Relaxed structures from a DFT study of interstitial H in amorphous In-Ga-Zn oxide (In:Ga:Zn = 1:3:2)

They can include metastable forms and reference structures, such as a clean host or a free molecule. Learned potentials proposed many of the starting structures, and made any amorphous part.

A periodic cell (Ga36HIn12O96Zn24, charge -1), relaxed in r2SCAN:
169
Lattice="12.8171 0 0 0 12.8171 0 0 0 12.8171" pbc="T T T"
Ga 3.26 10.235 0.118
O 12.514 10.741 0.427
O 2.899 12.029 0.363
O 4.909 9.453 0.516
Ga 0.006 5.136 0.592
Ga 2.899 5.079 0.728
O 11.723 6.613 0.675
O 6.341 7.065 0.783
Ga 9.73 0.591 0.926
O 12.526 3.278 0.866
Zn 4.471 7.584 0.883
O 5.982 12.217 1.011
Ga 4.342 2.723 1.232
In 0.299 8.83 1.158
Ga 9.389 9.064 1.219
O 2.354 9.501 1.573
Zn 6.257 10.311 1.552
O 8.304 1.344 1.71
Zn 7.744 3.364 1.667
O 1.41 5.335 1.729
O 9.001 7.288 1.675
Ga 12.53 12.122 1.694
O 4.309 4.516 1.757
Zn 2.679 0.103 2.049
O 11.067 9.081 2.034
O 8.131 10.105 2.046
Ga 6.651 0.696 2.091
O 10.803 12.648 2.247
O 6.028 2.477 2.313
Ga 7.3 6.998 2.342
Ga 0.064 2.359 2.421
O 0.751 0.663 2.518
O 3.418 1.778 2.512
In 10.896 6.919 2.618
O 3.888 6.995 2.591
O 11.684 5.031 2.947
O 0.522 7.681 2.899
O 8.858 4.297 2.951
O 6.554 5.463 3.102
O 4.995 10.438 3.095
Ga 3.171 10.173 3.168
O 0.091 10.995 3.228
O 11.235 2.237 3.308
Ga 4.649 5.472 3.45
Ga 2.314 7.457 3.406
Zn 0.634 5.382 3.625
Ga 10.48 3.881 3.653
O 2.706 11.865 3.685
O 6.085 0.382 3.819
O 1.034 3.273 3.766
O 7.267 8.152 3.799
Ga 8.22 9.731 3.905
Ga 10.831 0.517 4.002
In 11.495 9.678 4.089
Ga 5.762 2.211 4.296
Ga 7.692 4.699 4.38
O 2.334 5.897 4.439
O 10.515 7.782 4.41
O 2.666 8.951 4.403
Ga 5.554 11.528 4.449
In 2.883 2.419 4.451
O 4.514 3.719 4.5
Ga 0.97 12.136 4.515
H 0.493 3.127 4.618
O 9.697 10.551 4.66
O 7.185 10.868 4.897
O 9.323 0.674 4.994
O 7.284 2.987 4.994
O 12.137 0.012 5.168
O 4.932 6.292 5.153
O 1.844 0.937 5.38
O 10.118 4.094 5.441
Zn 6.534 7.363 5.414
O 0.011 5.912 5.718
O 7.748 5.818 5.788
O 4.702 1.439 5.866
O 12.42 9.215 5.926
Zn 11.57 7.377 5.955
Zn 1.601 9.277 5.981
O 4.711 11.27 6.041
In 8.618 11.856 6.101
In 9.026 2.365 6.192
Ga 1.779 6.062 6.211
O 1.438 11.213 6.17
In 12.145 3.935 6.396
In 3.152 12.51 6.441
In 4.677 4.88 6.576
Zn 12.706 1.063 6.777
O 2.59 4.507 6.913
O 2.204 7.674 6.999
O 6.504 8.407 7.019
Zn 9.123 5.561 7.075
O 7.669 1.016 7.218
Zn 5.679 10.117 7.241
Ga 5.889 1.741 7.255
O 11.098 2.153 7.271
Zn 12.259 10.588 7.335
O 10.545 6.797 7.468
O 5.829 3.559 7.608
O 7.413 11 7.688
O 10.205 11.258 7.681
O 8.999 3.628 7.885
O 1.403 1.695 8.012
Ga 1.688 3.512 8.271
O 4.648 6.35 8.264
O 12.548 12.433 8.323
O 0.055 4.377 8.396
Ga 3.359 7.779 8.428
O 3.077 12.278 8.518
O 4.075 9.502 8.58
Ga 8.816 10.324 8.607
In 6.544 7.247 8.653
O 7.964 5.797 8.845
O 12.281 9.149 8.765
O 5.641 1.054 8.926
Ga 10.344 2.744 8.868
Zn 7.235 3.982 8.852
Ga 10.952 7.906 8.865
Ga 1.382 0.137 9.122
Ga 10.832 12.284 9.222
O 9.219 8.693 9.279
In 7.723 0.685 9.418
O 9.944 1.066 9.536
Zn 4.044 0.735 9.797
O 2.776 3.766 9.754
O 2.597 6.858 9.835
Ga 3.374 10.763 9.845
Zn 3.951 5.346 9.985
Zn 9.506 5.651 10
O 8.835 11.607 9.954
O 7.642 2.676 10.238
Zn 12.376 4.819 10.215
O 11.244 6.651 10.21
O 10.427 3.923 10.32
O 1.558 11.314 10.319
Zn 0.249 9.833 10.389
O 6.378 7.706 10.646
O 11.551 11.219 10.564
O 2.296 1.071 10.664
O 5.574 4.78 10.846
O 4.584 11.919 10.844
O 0.173 2.841 10.932
Zn 8.321 8.479 11.064
Ga 2.02 2.877 11.189
O 3.443 9.496 11.244
Ga 1.748 7.056 11.437
Zn 5.449 9.193 11.441
O 7.141 0.221 11.457
Zn 6.169 3.034 11.498
Zn 9.05 3.071 11.581
O 8.843 6.633 11.577
O 0.732 5.459 11.696
Ga 8.098 11.508 11.656
O 0.69 8.509 11.866
O 7.278 9.932 11.879
Zn 1.474 12.513 11.947
In 6.904 5.93 11.977
Zn 10.729 7.199 12.003
Ga 5.427 0.022 12.184
Ga 10.989 10.798 12.205
Ga 12.075 2.072 12.291
O 10.06 9.14 12.287
O 5.064 1.826 12.529
O 3.203 6.596 12.546
O 10.263 1.915 12.569
O 7.637 3.975 12.672
O 12.721 0.435 12.802
O 2.824 3.367 12.764
O 9.55 11.83 12.776

A periodic cell (Ga36HIn12O96Zn24, charge -1), relaxed in HSE06:
169
Lattice="12.8171 0 0 0 12.8171 0 0 0 12.8171" pbc="T T T"
Ga 3.278 10.239 0.116
O 2.884 12.018 0.348
O 12.493 10.752 0.431
O 4.914 9.44 0.515
Ga 0.006 5.119 0.587
Ga 2.894 5.073 0.739
O 11.668 6.534 0.668
O 6.349 7.051 0.803
Ga 9.719 0.591 0.924
O 12.519 3.268 0.87
Zn 4.476 7.575 0.909
O 5.975 12.229 0.999
Ga 4.348 2.723 1.222
In 0.323 8.876 1.167
Ga 9.403 9.044 1.231
Zn 6.256 10.323 1.542
O 2.371 9.509 1.566
O 8.29 1.331 1.703
Zn 7.748 3.355 1.667
O 1.401 5.303 1.731
O 9.015 7.281 1.704
Ga 12.512 12.128 1.696
O 4.302 4.504 1.762
Zn 2.662 0.089 2.031
O 11.086 9.07 2.026
O 8.134 10.081 2.037
Ga 6.634 0.705 2.085
O 10.792 12.659 2.25
O 6.026 2.48 2.318
Ga 0.053 2.354 2.419
Ga 7.314 6.989 2.356
O 0.741 0.662 2.498
O 3.419 1.76 2.472
In 10.933 6.915 2.61
O 3.882 6.965 2.608
O 0.54 7.676 2.847
O 8.862 4.274 2.96
O 11.686 5.031 2.985
O 6.568 5.453 3.111
O 4.996 10.437 3.092
Ga 3.179 10.159 3.166
O 0.069 11 3.23
O 11.229 2.237 3.3
Ga 4.669 5.448 3.45
Ga 2.307 7.438 3.407
Zn 0.643 5.337 3.641
O 1.05 3.242 3.749
Ga 10.482 3.877 3.667
O 2.691 11.844 3.654
O 6.055 0.385 3.801
O 7.264 8.15 3.804
Ga 8.21 9.726 3.894
Ga 10.843 0.528 4.005
In 11.492 9.673 4.085
Ga 5.77 2.202 4.317
In 2.89 2.385 4.394
Ga 7.704 4.676 4.385
O 10.553 7.781 4.388
O 2.654 8.939 4.389
Ga 5.556 11.532 4.439
O 4.496 3.685 4.499
O 2.303 5.909 4.467
Ga 0.983 12.125 4.516
H 0.521 3.103 4.604
O 9.693 10.517 4.662
O 7.202 10.905 4.851
O 9.348 0.66 5.019
O 7.293 2.971 5.007
O 12.164 0.033 5.154
O 4.945 6.241 5.157
O 1.903 0.917 5.354
O 10.117 4.065 5.449
Zn 6.541 7.334 5.418
O 7.782 5.818 5.762
O 12.809 5.922 5.767
O 4.743 1.419 5.883
O 12.421 9.238 5.919
Zn 11.563 7.389 5.964
Zn 1.603 9.28 5.977
O 4.714 11.258 6.024
In 8.641 11.832 6.08
In 9.046 2.354 6.213
Ga 1.749 6.075 6.236
O 1.465 11.218 6.161
In 12.182 3.89 6.363
In 3.172 12.502 6.438
In 4.64 4.871 6.592
Zn 12.695 1.08 6.778
O 2.579 4.543 6.952
O 2.201 7.684 7.014
O 6.459 8.369 7.03
Zn 9.136 5.566 7.065
Zn 5.681 10.1 7.226
O 7.686 1.035 7.252
Ga 5.909 1.751 7.269
O 11.069 2.133 7.286
Zn 12.24 10.583 7.348
O 10.507 6.854 7.47
O 5.825 3.573 7.597
O 7.447 10.954 7.619
O 10.216 11.278 7.689
O 9.012 3.642 7.887
O 1.412 1.693 8
Ga 1.667 3.51 8.27
O 4.628 6.348 8.277
O 12.554 12.44 8.333
O 0.027 4.344 8.4
Ga 3.349 7.785 8.443
O 3.086 12.286 8.508
O 4.067 9.506 8.588
Ga 8.828 10.348 8.603
In 6.516 7.228 8.663
Zn 7.253 3.985 8.823
O 7.953 5.809 8.836
O 12.284 9.15 8.772
O 5.656 1.089 8.946
Ga 10.352 2.757 8.874
Ga 10.942 7.926 8.874
Ga 1.391 0.143 9.107
Ga 10.843 12.308 9.223
O 9.232 8.734 9.298
In 7.738 0.732 9.436
O 9.962 1.083 9.566
Zn 4.045 0.737 9.783
O 2.755 3.769 9.752
Ga 3.376 10.775 9.845
O 2.598 6.882 9.862
O 8.797 11.643 9.927
Zn 3.933 5.345 9.993
Zn 9.496 5.666 9.992
O 7.651 2.707 10.24
Zn 12.368 4.829 10.212
O 11.229 6.666 10.208
O 10.422 3.939 10.32
O 1.561 11.318 10.302
Zn 0.246 9.842 10.394
O 2.285 1.078 10.649
O 6.378 7.713 10.64
O 11.522 11.212 10.562
O 4.583 11.941 10.843
O 5.554 4.81 10.885
O 0.169 2.845 10.953
Zn 8.313 8.489 11.058
Ga 2.011 2.88 11.186
O 3.456 9.519 11.243
Zn 5.453 9.203 11.434
O 7.149 0.241 11.458
Zn 6.179 3.065 11.5
Ga 1.742 7.059 11.46
Zn 9.061 3.094 11.592
O 8.822 6.639 11.572
Ga 8.098 11.525 11.638
O 0.724 5.469 11.698
O 0.689 8.515 11.89
O 7.274 9.957 11.851
Zn 1.472 12.521 11.932
In 6.9 5.941 11.988
Zn 10.71 7.188 12.009
Ga 5.439 0.042 12.172
Ga 10.973 10.796 12.206
Ga 12.069 2.066 12.297
O 10.053 9.139 12.3
O 5.075 1.84 12.522
O 10.26 1.918 12.58
O 3.184 6.601 12.578
O 7.644 3.993 12.678
O 12.713 0.431 12.791
O 2.829 3.375 12.751
O 9.543 11.838 12.763

A periodic cell (Ga36HIn12O96Zn24, charge -1), relaxed in r2SCAN:
169
Lattice="12.8171 0 0 0 12.8171 0 0 0 12.8171" pbc="T T T"
Ga 3.266 10.245 0.112
O 12.512 10.769 0.411
O 2.836 12.013 0.398
O 4.91 9.442 0.51
Ga 2.874 5.065 0.707
Ga 12.804 5.166 0.655
O 11.706 6.651 0.654
O 6.342 7.068 0.76
Ga 9.72 0.59 0.895
O 12.56 3.297 0.924
Zn 4.465 7.572 0.876
O 6.019 12.193 0.972
In 0.278 8.87 1.121
Ga 9.363 9.068 1.179
Ga 4.357 2.736 1.289
Zn 7.74 3.352 1.576
O 2.35 9.477 1.554
Zn 6.237 10.316 1.554
O 8.282 1.35 1.65
O 1.424 5.457 1.736
O 8.996 7.299 1.681
Ga 12.531 12.167 1.675
O 4.254 4.528 1.791
Ga 6.611 0.737 2.026
O 11.029 9.129 2.009
O 8.113 10.102 2.022
Zn 2.688 0.12 2.073
O 10.789 12.648 2.223
Ga 7.283 7.026 2.331
O 6.05 2.534 2.36
O 0.758 0.678 2.539
Ga 0.125 2.409 2.527
O 3.461 1.768 2.581
O 3.859 7.029 2.589
In 10.929 6.976 2.607
O 8.822 4.294 2.907
O 11.694 5.077 2.896
O 0.428 7.776 2.89
O 6.493 5.516 3.095
O 4.973 10.437 3.083
O 11.205 2.258 3.24
Ga 3.153 10.162 3.156
O 0.072 11.04 3.228
Ga 2.221 7.449 3.314
Ga 10.481 3.907 3.543
Ga 4.58 5.5 3.468
Zn 0.667 5.177 3.654
O 2.699 11.852 3.705
O 6.076 0.385 3.762
O 7.24 8.175 3.797
O 0.983 3.28 3.866
Ga 8.2 9.753 3.882
Ga 10.867 0.553 3.953
In 11.492 9.704 4.05
Ga 5.696 2.207 4.262
Ga 7.634 4.703 4.308
O 2.307 5.927 4.401
O 10.507 7.792 4.417
O 2.63 8.917 4.357
Ga 5.54 11.551 4.417
In 2.764 2.478 4.465
O 4.458 3.727 4.522
Ga 0.971 12.167 4.519
O 9.69 10.552 4.64
O 9.369 0.708 4.946
O 7.182 10.907 4.868
O 7.231 3.016 4.977
O 12.144 0.079 5.168
O 4.877 6.271 5.196
O 10.148 4.126 5.339
O 1.839 0.926 5.44
Zn 6.449 7.387 5.388
O 0.024 5.82 5.703
O 7.694 5.833 5.718
O 4.705 1.407 5.804
Zn 11.648 7.411 5.88
O 12.437 9.204 5.883
Zn 1.627 9.28 5.94
O 4.701 11.234 6.007
In 9.014 2.427 6.063
In 8.647 11.888 6.051
Ga 1.819 6.048 6.174
O 1.414 11.203 6.188
In 3.178 12.5 6.452
In 4.682 4.781 6.564
Zn 12.762 1.109 6.763
In 11.653 4.526 6.808
O 2.561 4.459 6.854
O 2.16 7.661 6.981
O 6.48 8.386 7.03
O 7.794 1.023 7.093
Zn 8.942 5.697 7.081
Ga 5.951 1.61 7.154
O 11.341 2.447 7.235
Zn 5.729 10.149 7.223
Zn 12.342 10.602 7.3
O 10.687 6.546 7.417
O 5.815 3.424 7.605
O 7.512 10.955 7.629
O 10.293 11.216 7.631
O 9.062 3.659 7.787
O 1.366 1.806 8.021
O 4.567 6.32 8.228
Ga 1.666 3.59 8.288
O 12.583 12.486 8.312
O 0.116 4.589 8.44
Ga 3.318 7.815 8.409
O 4.036 9.541 8.544
Ga 8.914 10.264 8.537
O 3.081 12.398 8.533
O 5.746 0.499 8.565
In 6.436 7.203 8.655
O 12.313 9.086 8.709
Ga 10.342 2.702 8.813
Zn 7.261 3.919 8.777
O 7.923 5.778 8.812
Ga 11.02 7.811 8.831
Ga 1.395 0.229 9.144
O 9.289 8.599 9.168
Ga 10.879 12.233 9.18
In 7.723 0.554 9.302
O 9.941 1.008 9.343
Zn 4.226 0.833 9.731
O 2.629 3.914 9.812
O 2.569 6.928 9.834
Ga 3.377 10.83 9.836
O 8.897 11.534 9.912
Zn 3.897 5.399 10.024
Zn 9.458 5.586 10.025
O 7.574 2.574 10.123
H 4.598 2.326 10.21
O 11.222 6.586 10.194
O 10.37 3.869 10.265
Zn 12.374 4.792 10.304
Zn 0.28 9.816 10.339
O 1.56 11.301 10.285
O 11.577 11.178 10.531
O 6.377 7.694 10.628
O 2.135 1.073 10.697
O 5.555 4.835 10.793
O 4.526 12.014 10.85
O 0.119 2.913 10.98
Zn 8.319 8.449 10.979
Ga 1.994 2.868 11.194
Zn 5.889 2.95 11.215
O 3.482 9.543 11.226
O 7.146 0.175 11.369
Zn 5.456 9.183 11.437
Zn 8.937 2.972 11.515
O 8.825 6.624 11.548
Ga 1.74 7.063 11.451
Ga 8.112 11.479 11.608
O 0.725 5.49 11.756
O 0.687 8.526 11.848
O 7.3 9.899 11.81
Zn 1.439 12.497 11.943
In 6.889 5.882 11.985
Zn 10.702 7.195 11.982
Ga 5.45 0.053 12.167
O 10.056 9.136 12.25
Ga 10.995 10.796 12.179
Ga 12.065 2.112 12.353
O 10.239 1.919 12.528
O 3.226 6.571 12.51
O 7.618 3.953 12.592
O 5.216 1.813 12.723
O 9.553 11.827 12.735
O 12.68 0.45 12.812
O 2.835 3.346 12.766

A periodic cell (Ga36HIn12O96Zn24, charge -1), relaxed in HSE06:
169
Lattice="12.8171 0 0 0 12.8171 0 0 0 12.8171" pbc="T T T"
Ga 3.29 10.256 0.111
O 12.494 10.783 0.421
O 2.825 12.008 0.386
O 4.92 9.437 0.509
Ga 12.807 5.143 0.641
O 11.636 6.547 0.647
Ga 2.875 5.061 0.714
O 6.348 7.056 0.769
Ga 9.709 0.589 0.889
O 12.541 3.288 0.936
Zn 4.473 7.569 0.895
O 6.013 12.206 0.962
In 0.313 8.922 1.133
Ga 9.377 9.055 1.193
Ga 4.36 2.735 1.278
O 8.272 1.344 1.64
Zn 7.747 3.35 1.579
O 2.373 9.494 1.551
Zn 6.237 10.334 1.551
O 1.416 5.412 1.734
O 9.004 7.3 1.706
Ga 12.511 12.18 1.68
O 4.254 4.518 1.794
Ga 6.602 0.746 2.019
O 11.051 9.113 2.002
O 8.118 10.088 2.016
Zn 2.668 0.109 2.059
O 10.777 12.671 2.227
Ga 7.291 7.028 2.337
O 6.048 2.536 2.362
O 0.747 0.679 2.532
O 3.459 1.754 2.545
Ga 0.117 2.409 2.532
O 3.86 7.004 2.601
In 10.958 6.968 2.591
O 0.46 7.761 2.831
O 8.83 4.276 2.921
O 11.698 5.082 2.954
O 6.507 5.512 3.092
O 4.975 10.451 3.084
Ga 3.162 10.159 3.158
O 0.041 11.05 3.237
O 11.209 2.266 3.261
Ga 2.23 7.441 3.321
Ga 4.601 5.479 3.463
Ga 10.485 3.911 3.567
O 6.061 0.392 3.746
Zn 0.686 5.155 3.655
O 2.679 11.839 3.684
O 7.226 8.183 3.795
O 1.002 3.261 3.858
Ga 8.185 9.756 3.874
Ga 10.875 0.565 3.961
In 11.478 9.701 4.049
Ga 5.705 2.205 4.27
Ga 7.643 4.698 4.305
O 2.626 8.916 4.348
In 2.771 2.439 4.418
O 2.288 5.944 4.424
O 10.542 7.787 4.391
Ga 5.54 11.565 4.414
O 4.441 3.696 4.521
Ga 0.973 12.161 4.524
O 9.68 10.526 4.646
O 7.192 10.945 4.834
O 9.395 0.703 4.978
O 7.236 3.018 4.981
O 12.164 0.104 5.165
O 4.9 6.219 5.195
O 1.882 0.909 5.425
O 10.152 4.103 5.361
Zn 6.455 7.368 5.39
O 0.018 5.814 5.735
O 7.739 5.851 5.683
O 4.742 1.387 5.807
Zn 11.648 7.408 5.876
O 12.435 9.209 5.872
Zn 1.625 9.278 5.935
O 4.704 11.234 5.999
In 8.653 11.88 6.04
In 9.008 2.425 6.069
Ga 1.805 6.055 6.193
O 1.42 11.203 6.185
In 3.182 12.487 6.453
In 4.652 4.758 6.568
Zn 12.742 1.111 6.781
In 11.648 4.53 6.821
O 2.555 4.481 6.879
O 2.158 7.666 6.993
O 6.441 8.355 7.04
O 7.808 1.027 7.102
Zn 8.941 5.7 7.079
Ga 5.967 1.605 7.157
Zn 5.728 10.133 7.213
O 11.343 2.465 7.258
Zn 12.332 10.59 7.304
O 10.684 6.554 7.42
O 5.813 3.424 7.59
O 7.538 10.911 7.575
O 10.305 11.225 7.638
O 9.061 3.655 7.786
O 1.365 1.809 8.007
O 4.551 6.316 8.233
Ga 1.656 3.589 8.29
O 12.585 12.494 8.325
O 0.108 4.582 8.445
Ga 3.311 7.818 8.421
Ga 8.925 10.275 8.528
O 3.084 12.409 8.525
O 5.778 0.508 8.575
O 4.023 9.545 8.553
In 6.412 7.182 8.66
O 12.315 9.081 8.712
Ga 10.336 2.708 8.82
Zn 7.264 3.915 8.759
O 7.912 5.78 8.798
Ga 11.018 7.816 8.834
Ga 1.401 0.238 9.135
O 9.3 8.618 9.165
Ga 10.883 12.24 9.183
In 7.739 0.587 9.315
O 9.949 1.013 9.35
Zn 4.239 0.831 9.715
O 2.618 3.912 9.81
Ga 3.375 10.839 9.839
O 2.578 6.949 9.86
O 8.878 11.553 9.887
Zn 3.886 5.396 10.022
Zn 9.45 5.598 10.016
O 7.577 2.591 10.128
H 4.575 2.339 10.202
O 11.208 6.595 10.194
O 10.36 3.878 10.261
Zn 12.373 4.803 10.305
Zn 0.278 9.82 10.343
O 1.561 11.303 10.273
O 11.557 11.169 10.534
O 6.372 7.695 10.616
O 2.106 1.08 10.69
O 5.547 4.852 10.816
O 4.522 12.03 10.851
O 0.115 2.93 11.007
Zn 8.311 8.449 10.962
Ga 1.989 2.871 11.194
Zn 5.885 2.965 11.206
O 3.495 9.563 11.23
O 7.152 0.179 11.364
Zn 5.462 9.188 11.43
Zn 8.943 2.996 11.527
O 8.803 6.627 11.537
Ga 1.741 7.07 11.472
Ga 8.116 11.485 11.589
O 0.725 5.503 11.755
O 7.301 9.912 11.775
O 0.686 8.529 11.873
Zn 1.434 12.502 11.934
In 6.888 5.885 11.993
Zn 10.681 7.185 11.988
Ga 5.46 0.067 12.157
Ga 10.985 10.789 12.183
O 10.053 9.133 12.263
Ga 12.059 2.108 12.362
O 10.236 1.913 12.528
O 3.212 6.579 12.541
O 7.636 3.978 12.603
O 5.224 1.824 12.714
O 9.549 11.83 12.725
O 12.675 0.45 12.813
O 2.841 3.354 12.755

A periodic cell (Ga36HIn12O96Zn24, charge -1), relaxed in r2SCAN:
169
Lattice="12.8171 0 0 0 12.8171 0 0 0 12.8171" pbc="T T T"
O 2.79 3.361 0.022
Ga 3.302 10.271 0.101
O 12.516 10.794 0.364
O 2.885 12.04 0.394
O 4.947 9.47 0.484
Ga 0.035 5.12 0.622
O 11.635 6.477 0.657
Ga 2.897 5.106 0.777
O 6.328 7.087 0.78
Ga 9.748 0.593 0.937
O 12.547 3.277 0.934
Zn 4.457 7.622 0.916
O 6.01 12.22 0.982
Ga 4.306 2.701 1.248
In 0.33 8.943 1.163
Ga 9.411 9.061 1.172
O 2.41 9.482 1.538
Zn 6.274 10.322 1.544
O 8.317 1.345 1.716
Zn 7.752 3.378 1.703
O 4.338 4.504 1.735
O 9.022 7.297 1.658
Ga 12.528 12.151 1.672
O 1.411 5.41 1.779
O 11.073 9.087 1.987
O 8.147 10.099 2.001
Zn 2.698 0.104 2.098
Ga 6.662 0.697 2.077
O 6.025 2.469 2.271
Ga 7.327 7.009 2.315
O 10.804 12.638 2.264
O 0.762 0.637 2.547
Ga 0.107 2.37 2.516
O 3.494 1.743 2.612
O 3.794 6.936 2.567
In 10.949 6.906 2.596
O 0.445 7.759 2.869
O 8.889 4.281 2.978
O 11.675 5.032 3.09
O 6.574 5.474 3.066
O 5.014 10.407 3.087
O 0.137 10.921 3.13
Ga 3.194 10.111 3.159
O 11.222 2.221 3.316
Ga 4.67 5.463 3.402
Ga 2.207 7.392 3.392
Zn 0.65 5.148 3.721
O 2.732 11.801 3.701
O 6.075 0.379 3.802
O 1.053 3.241 3.8
Ga 10.492 3.852 3.772
O 7.274 8.16 3.774
Ga 8.247 9.725 3.862
Ga 10.87 0.522 4.034
In 11.518 9.651 4.046
Ga 5.634 2.202 4.214
Ga 7.696 4.712 4.36
O 10.491 7.77 4.379
O 2.648 8.892 4.372
Ga 5.572 11.519 4.428
In 2.791 2.451 4.533
O 4.459 3.739 4.466
O 2.196 5.94 4.532
Ga 0.979 12.037 4.468
O 9.723 10.54 4.619
O 7.217 10.878 4.844
O 7.15 3.006 4.909
O 9.407 0.694 5.108
O 4.894 6.321 5.085
O 12.135 12.647 5.144
H 0.131 2.91 5.174
O 1.833 0.833 5.395
Zn 6.491 7.386 5.367
O 9.94 4.041 5.511
O 4.604 1.44 5.831
O 7.646 5.808 5.792
O 12.727 5.749 5.872
Zn 11.54 7.323 5.898
O 12.418 9.137 5.888
O 12.467 2.728 6.009
Zn 1.601 9.177 5.964
O 4.759 11.253 6.036
In 8.742 2.375 6.138
In 8.645 11.82 6.077
O 1.431 11.119 6.164
Ga 1.687 5.967 6.323
In 3.156 12.419 6.427
In 4.691 4.896 6.499
Zn 0.163 1 6.653
O 2.631 4.394 6.822
O 2.152 7.606 7.044
O 6.483 8.385 6.997
O 7.514 0.947 7.138
In 11.743 4.364 7.113
Zn 8.983 5.494 7.097
Ga 5.768 1.743 7.243
Zn 5.713 10.107 7.247
Zn 12.295 10.583 7.259
O 10.571 6.651 7.467
O 5.771 3.564 7.587
O 10.27 11.251 7.631
O 7.474 10.945 7.66
O 8.77 3.509 7.882
O 1.516 1.738 8.071
O 4.636 6.336 8.226
O 12.598 12.525 8.246
Ga 1.852 3.525 8.32
Ga 3.354 7.768 8.427
O 0.496 4.736 8.542
O 3.087 12.278 8.515
In 6.526 7.232 8.632
O 4.064 9.499 8.559
Ga 8.896 10.356 8.605
O 12.289 9.15 8.725
Ga 10.353 2.986 8.818
Ga 10.983 7.873 8.824
O 5.614 1.115 8.947
O 7.96 5.789 8.852
Zn 7.073 4.005 8.966
Ga 1.404 0.171 9.139
O 9.989 1.171 9.124
Ga 10.875 12.354 9.123
O 9.274 8.701 9.234
In 7.744 0.782 9.347
Zn 4.028 0.765 9.82
O 2.937 3.704 9.826
Ga 3.37 10.77 9.829
O 2.671 6.877 9.884
O 8.904 11.722 9.89
Zn 3.995 5.362 10.002
Zn 9.489 5.68 10.041
O 11.263 6.656 10.196
O 7.654 2.681 10.297
Zn 12.428 4.833 10.277
O 1.551 11.323 10.307
O 10.366 3.984 10.446
Zn 0.247 9.837 10.358
O 11.568 11.29 10.497
O 6.369 7.701 10.622
O 2.279 1.07 10.702
O 5.687 4.77 10.738
O 4.559 11.932 10.85
O 0.191 2.896 10.973
Zn 8.338 8.497 11.011
Ga 2.044 2.885 11.229
O 3.449 9.511 11.234
O 7.137 0.242 11.393
Zn 5.461 9.205 11.404
Ga 1.783 7.075 11.467
Zn 6.181 3.028 11.552
O 8.837 6.689 11.584
Ga 8.126 11.557 11.582
Zn 9.046 3.12 11.651
O 7.298 9.977 11.731
O 0.793 5.476 11.751
O 0.682 8.515 11.866
In 6.908 5.955 11.98
Zn 10.761 7.216 11.99
Zn 1.464 12.502 11.963
Ga 10.994 10.838 12.136
Ga 5.449 0.033 12.158
O 10.086 9.165 12.236
Ga 12.091 2.117 12.338
O 5.029 1.823 12.518
O 10.274 1.898 12.553
O 3.247 6.588 12.553
O 7.608 4.007 12.716
O 9.556 11.851 12.74
O 12.732 0.471 12.815
